Relaxed point defects in NaSbSr2Te (P4/nmm)

Each is one defect in a periodic cell, named by the atoms that it adds and removes. Nearby atoms may have rearranged, and its site needn't be the most stable one. Unless it was free, the lattice is the bulk crystal's, which may come from another functional.

One Te vacancy (Na12Sb12Sr24Te11), relaxed in r2SCAN+rVV10:
59
Lattice="4.7545 -9.509 0 9.509 9.509 0 9.509 -14.2634 15.0334" pbc="T T T"
Na 5.936 -5.942 0.003
Na 8.319 -3.568 0.005
Na 5.934 -1.19 0.001
Na 10.707 -1.193 0.002
Na 3.559 1.186 0.002
Na 8.324 1.193 -0.001
Na 13.079 1.188 -0.001
Na 5.946 3.568 0.002
Sb 10.7 1.192 2.149
Sb 5.942 -8.324 2.168
Sb 5.935 -3.564 2.154
Sb 10.702 -3.566 2.155
Sb 5.942 1.189 2.155
Sb 10.7 5.941 2.179
Sr 3.57 -5.949 2.797
Sr 8.313 -5.948 2.795
Sr 3.556 -1.184 2.798
Sr 8.321 -1.188 2.782
Sr 13.084 -1.185 2.797
Sr 8.324 3.568 2.787
Sr 10.701 -8.319 5.712
Sr 5.941 -3.56 5.714
Sr 10.699 -3.566 5.719
Sr 15.454 -3.571 5.719
Sr 10.695 1.189 5.712
Sr 5.943 -8.321 5.826
Te 8.311 -10.687 6.001
Te 8.31 -5.95 5.999
Te 13.074 -5.943 5.984
Te 8.321 -1.189 5.98
Te 13.084 -1.179 6.002
Te 13.087 3.555 6.001
Te 10.689 -13.07 9.047
Te 10.693 -8.319 9.05
Te 15.456 -8.321 9.05
Te 15.452 -13.075 9.053
Te 15.46 -3.571 9.053
Sr 13.061 -15.46 9.328
Sr 8.304 -10.681 9.329
Sr 13.075 -10.699 9.32
Sr 17.843 -10.689 9.33
Sr 17.846 -5.959 9.329
Sr 13.075 -5.942 9.322
Sr 20.207 -8.32 12.061
Sr 15.453 -17.829 12.246
Sr 10.697 -13.074 12.241
Sr 15.452 -13.075 12.246
Sr 20.208 -13.077 12.246
Sr 15.451 -8.321 12.246
Sb 13.071 -20.203 12.866
Sb 13.07 -15.456 12.865
Sb 17.829 -15.452 12.886
Sb 13.074 -10.698 12.884
Sb 17.834 -10.693 12.867
Sb 17.835 -5.947 12.867
Na 13.046 -17.829 15.015
Na 10.698 -15.478 15.015
Na 20.211 -10.67 15.012
Na 17.86 -8.32 15.014
